Relaxed structures from a DFT study of SiMe2(NMe2)2 adsorbed on bare Ru(0001)

They can include metastable forms and reference structures, such as a clean host or a free molecule. Learned potentials proposed many of the starting structures, and made any amorphous part.

A slab (C6H18N2Ru64Si), relaxed in r2SCAN+rVV10 with the first 32 atoms held:
91
Lattice="10.788 0 0 -5.394 9.3427 0 0 0 27" pbc="T T F"
Ru 0 1.557 5
Ru 2.697 1.557 5
Ru 5.394 1.557 5
Ru 8.091 1.557 5
Ru -1.349 3.893 5
Ru 1.349 3.893 5
Ru 4.045 3.893 5
Ru 6.743 3.893 5
Ru -2.697 6.229 5
Ru 0 6.229 5
Ru 2.697 6.229 5
Ru 5.394 6.229 5
Ru -4.045 8.564 5
Ru -1.349 8.564 5
Ru 1.349 8.564 5
Ru 4.045 8.564 5
Ru 1.349 0.779 7.126
Ru 4.045 0.779 7.126
Ru 6.743 0.779 7.126
Ru 9.44 0.779 7.126
Ru 0 3.114 7.126
Ru 2.697 3.114 7.126
Ru 5.394 3.114 7.126
Ru 8.091 3.114 7.126
Ru -1.349 5.45 7.126
Ru 1.349 5.45 7.126
Ru 4.045 5.45 7.126
Ru 6.743 5.45 7.126
Ru -2.697 7.786 7.126
Ru 0 7.786 7.126
Ru 2.697 7.786 7.126
Ru 5.394 7.786 7.126
Ru 5.4 1.548 9.242
Ru 8.103 1.55 9.246
Ru 4.045 3.886 9.25
Ru 6.754 3.885 9.249
Ru -2.685 6.222 9.249
Ru 0.012 6.222 9.245
Ru 2.705 6.22 9.234
Ru -4.04 8.568 9.249
Ru -1.338 8.563 9.242
Ru 1.357 8.56 9.24
Ru 4.057 8.562 9.234
Ru 0.019 1.55 9.255
Ru 2.698 1.557 9.265
Ru -1.341 3.889 9.252
Ru 1.364 3.88 9.255
Ru 5.401 6.224 9.252
Ru 4.088 0.755 11.275
Ru 6.749 0.767 11.295
Ru 9.414 0.778 11.282
Ru -0.02 3.126 11.302
Ru 5.425 3.117 11.283
Ru 8.091 3.107 11.292
Ru 6.751 5.445 11.294
Ru -1.342 5.454 11.292
Ru 1.337 5.473 11.282
Ru 4.07 5.478 11.281
Ru -2.684 7.757 11.282
Ru 0.014 7.786 11.295
Ru 2.695 7.787 11.285
Ru 5.382 7.75 11.282
Ru 1.355 0.758 11.392
Ru 2.718 3.119 11.393
H -0.49 3.493 13.502
H -3.152 8.017 13.646
N 1.353 0.591 13.693
N 2.849 3.207 13.697
H 4.95 3.426 13.66
H 5.368 8.333 13.749
H 10.006 0.594 13.758
H 1.748 5.038 13.757
H 3.512 5.213 13.752
H 4.409 1.759 13.899
H -1.997 9.336 13.885
C 0.061 0.013 14.141
C 2.68 4.614 14.143
C -2.995 8.985 14.147
C 4.197 2.796 14.158
Si 1.536 2.221 14.426
C -0.067 3.151 14.461
H -0.838 2.541 14.937
H 0.064 4.05 15.069
H 4.305 2.94 15.241
H 2.69 4.689 15.241
H -3.059 8.814 15.229
H 5.398 9.306 15.239
C 1.998 1.952 16.227
H 2.932 1.412 16.379
H 1.207 1.397 16.737
H 2.085 2.915 16.737

A slab (C6H18N2Ru64Si), relaxed in r2SCAN+rVV10 with the first 32 atoms held:
91
Lattice="10.788 0 0 -5.394 9.3427 0 0 0 27" pbc="T T F"
Ru 0 1.557 5
Ru 2.697 1.557 5
Ru 5.394 1.557 5
Ru 8.091 1.557 5
Ru -1.349 3.893 5
Ru 1.349 3.893 5
Ru 4.045 3.893 5
Ru 6.743 3.893 5
Ru -2.697 6.229 5
Ru 0 6.229 5
Ru 2.697 6.229 5
Ru 5.394 6.229 5
Ru -4.045 8.564 5
Ru -1.349 8.564 5
Ru 1.349 8.564 5
Ru 4.045 8.564 5
Ru 1.349 0.779 7.126
Ru 4.045 0.779 7.126
Ru 6.743 0.779 7.126
Ru 9.44 0.779 7.126
Ru 0 3.114 7.126
Ru 2.697 3.114 7.126
Ru 5.394 3.114 7.126
Ru 8.091 3.114 7.126
Ru -1.349 5.45 7.126
Ru 1.349 5.45 7.126
Ru 4.045 5.45 7.126
Ru 6.743 5.45 7.126
Ru -2.697 7.786 7.126
Ru 0 7.786 7.126
Ru 2.697 7.786 7.126
Ru 5.394 7.786 7.126
Ru 0.018 1.549 9.25
Ru 8.097 1.55 9.25
Ru 1.359 3.885 9.235
Ru 4.051 3.885 9.243
Ru 6.749 3.886 9.248
Ru -2.687 6.233 9.249
Ru 0.007 6.227 9.236
Ru 2.706 6.224 9.238
Ru 5.401 6.228 9.241
Ru 1.354 8.558 9.244
Ru 4.057 8.555 9.242
Ru 2.7 1.546 9.256
Ru 5.404 1.552 9.252
Ru -1.338 3.889 9.253
Ru -4.029 8.563 9.266
Ru -1.349 8.559 9.255
Ru 4.076 0.792 11.304
Ru 6.752 0.771 11.293
Ru 9.418 0.782 11.283
Ru -0.012 3.141 11.28
Ru 2.719 3.141 11.282
Ru 5.398 3.119 11.292
Ru 8.093 3.108 11.293
Ru -1.328 5.417 11.28
Ru 4.042 5.449 11.293
Ru 6.736 5.419 11.284
Ru 1.357 5.453 11.285
Ru 0.036 7.786 11.282
Ru 2.698 7.774 11.295
Ru 5.361 7.759 11.276
Ru 1.337 0.781 11.391
Ru -2.693 7.765 11.391
H 4.473 1.255 13.499
H 7.195 5.68 13.643
N 1.204 0.867 13.696
H 9.892 1.092 13.663
N -2.696 7.592 13.692
H 2.31 2.695 13.764
H 0.547 2.875 13.755
H -1.328 5.984 13.754
H -0.56 7.58 13.756
H 6.046 7.003 13.885
H 5.035 8.765 13.89
C 1.376 2.273 14.145
C -3.746 6.648 14.145
C -1.407 7.008 14.142
C -0.144 0.456 14.157
C 4.115 0.823 14.449
Si -2.876 9.224 14.424
H 4.924 0.198 14.829
H 4 1.669 15.133
H -0.251 0.593 15.24
H 1.363 2.345 15.244
H -3.681 6.475 15.227
H -1.351 6.962 15.24
C -3.333 8.955 16.225
H -4.26 8.403 16.379
H 1.963 0.575 16.733
H -2.535 8.41 16.736

A slab (C6H18N2Ru64Si), relaxed in rev-vdW-DF2 with the first 32 atoms held:
91
Lattice="10.8452 0 0 -5.4226 9.3922 0 0 0 27.1431" pbc="T T F"
Ru 0 1.565 5.026
Ru 2.711 1.565 5.026
Ru 5.423 1.565 5.026
Ru 8.134 1.565 5.026
Ru -1.356 3.914 5.026
Ru 1.356 3.914 5.026
Ru 4.066 3.914 5.026
Ru 6.779 3.914 5.026
Ru -2.711 6.262 5.026
Ru 0 6.262 5.026
Ru 2.711 6.262 5.026
Ru 5.423 6.262 5.026
Ru -4.066 8.609 5.026
Ru -1.356 8.609 5.026
Ru 1.356 8.609 5.026
Ru 4.066 8.609 5.026
Ru 1.356 0.783 7.164
Ru 4.066 0.783 7.164
Ru 6.779 0.783 7.164
Ru 9.49 0.783 7.164
Ru 0 3.131 7.164
Ru 2.711 3.131 7.164
Ru 5.423 3.131 7.164
Ru 8.134 3.131 7.164
Ru -1.356 5.479 7.164
Ru 1.356 5.479 7.164
Ru 4.066 5.479 7.164
Ru 6.779 5.479 7.164
Ru -2.711 7.827 7.164
Ru 0 7.827 7.164
Ru 2.711 7.827 7.164
Ru 5.423 7.827 7.164
Ru 0.017 1.56 9.303
Ru 2.711 1.566 9.316
Ru 5.426 1.558 9.289
Ru 8.145 1.56 9.292
Ru -1.349 3.91 9.299
Ru 1.369 3.901 9.303
Ru 4.065 3.906 9.299
Ru 6.787 3.907 9.294
Ru -2.701 6.257 9.294
Ru 0.01 6.255 9.292
Ru 2.717 6.254 9.282
Ru 5.428 6.258 9.298
Ru -4.062 8.615 9.299
Ru -1.347 8.611 9.289
Ru 1.363 8.606 9.288
Ru 4.076 8.608 9.282
Ru 4.108 0.759 11.338
Ru 9.464 0.784 11.343
Ru 5.453 3.135 11.342
Ru 1.343 5.502 11.342
Ru 4.089 5.507 11.342
Ru -2.699 7.799 11.342
Ru 2.71 7.828 11.348
Ru 5.409 7.794 11.342
Ru 6.783 0.773 11.356
Ru -0.02 3.142 11.36
Ru 8.134 3.124 11.353
Ru -1.349 5.483 11.353
Ru 6.785 5.475 11.354
Ru 0.011 7.828 11.356
Ru 1.359 0.764 11.463
Ru 2.729 3.136 11.463
H -0.509 3.487 13.603
H 4.982 3.426 13.738
H -3.18 8.061 13.731
N 1.354 0.595 13.779
H 10.053 0.612 13.847
N 2.87 3.224 13.781
H 1.772 5.069 13.85
H 3.548 5.235 13.83
H 5.382 8.387 13.83
H 4.423 1.753 13.97
H -2.015 9.386 13.969
C 0.055 0.021 14.23
C 4.22 2.797 14.24
C 2.711 4.636 14.231
C -3.02 9.035 14.236
Si 1.543 2.238 14.521
C -0.068 3.174 14.572
H -0.829 2.566 15.083
H 0.075 4.094 15.161
H 4.333 2.935 15.332
H 2.732 4.71 15.338
H -3.083 8.864 15.327
H 5.424 9.358 15.336
C 2.012 1.965 16.33
H 2.949 1.415 16.484
H 1.21 1.413 16.844
H 2.105 2.936 16.84

A slab (C6H18N2Ru64Si), relaxed in vdW-DF2 with the first 32 atoms held:
91
Lattice="11.1785 0 0 -5.5893 9.6809 0 0 0 27.9774" pbc="T T F"
Ru 0 1.613 5.181
Ru 2.795 1.613 5.181
Ru 5.589 1.613 5.181
Ru 8.384 1.613 5.181
Ru -1.398 4.034 5.181
Ru 1.398 4.034 5.181
Ru 4.191 4.034 5.181
Ru 6.987 4.034 5.181
Ru -2.795 6.455 5.181
Ru 0 6.455 5.181
Ru 2.795 6.455 5.181
Ru 5.589 6.455 5.181
Ru -4.191 8.874 5.181
Ru -1.398 8.874 5.181
Ru 1.398 8.874 5.181
Ru 4.191 8.874 5.181
Ru 1.398 0.807 7.384
Ru 4.191 0.807 7.384
Ru 6.987 0.807 7.384
Ru 9.782 0.807 7.384
Ru 0 3.227 7.384
Ru 2.795 3.227 7.384
Ru 5.589 3.227 7.384
Ru 8.384 3.227 7.384
Ru -1.398 5.647 7.384
Ru 1.398 5.647 7.384
Ru 4.191 5.647 7.384
Ru 6.987 5.647 7.384
Ru -2.795 8.068 7.384
Ru 0 8.068 7.384
Ru 2.795 8.068 7.384
Ru 5.589 8.068 7.384
Ru 0.019 1.606 9.591
Ru 2.792 1.616 9.61
Ru 5.592 1.608 9.573
Ru 8.393 1.608 9.576
Ru -1.391 4.03 9.581
Ru 1.413 4.021 9.591
Ru 4.187 4.025 9.592
Ru 6.993 4.028 9.575
Ru 0.009 6.449 9.575
Ru 2.8 6.448 9.567
Ru -2.786 6.451 9.575
Ru 5.595 6.451 9.581
Ru -4.187 8.883 9.592
Ru -1.39 8.875 9.573
Ru 1.405 8.87 9.573
Ru 4.2 8.873 9.567
Ru 4.234 0.784 11.684
Ru 6.99 0.799 11.702
Ru 9.757 0.808 11.689
Ru -0.026 3.242 11.693
Ru 5.62 3.229 11.687
Ru 8.385 3.22 11.698
Ru -1.39 5.65 11.698
Ru 6.99 5.645 11.699
Ru 1.383 5.668 11.688
Ru 4.213 5.676 11.689
Ru -2.781 8.039 11.686
Ru 5.575 8.035 11.689
Ru 0.009 8.069 11.701
Ru 2.796 8.067 11.698
Ru 1.402 0.795 11.813
Ru 2.806 3.23 11.813
H -0.415 3.447 14.235
H 5.033 3.491 14.328
H -3.233 8.426 14.314
N 1.431 0.659 14.448
H 3.583 5.309 14.411
H 5.641 8.719 14.408
H 10.46 0.624 14.489
N 2.916 3.287 14.452
H 1.827 5.141 14.475
H 3.494 0.066 14.569
H 4.496 1.835 14.594
C -3.078 9.37 14.844
C 0.12 0.033 14.854
C 4.305 2.872 14.859
C 2.765 4.733 14.85
Si 1.614 2.288 15.229
C -0.022 3.213 15.229
H -0.783 2.624 15.748
H 0.085 4.158 15.768
H 4.463 3.009 15.937
H 2.807 4.857 15.943
H -3.102 9.163 15.922
H -5.543 9.606 15.946
C 2.084 2.02 17.052
H 3.025 1.487 17.196
H 1.3 1.452 17.562
H 2.167 2.984 17.563
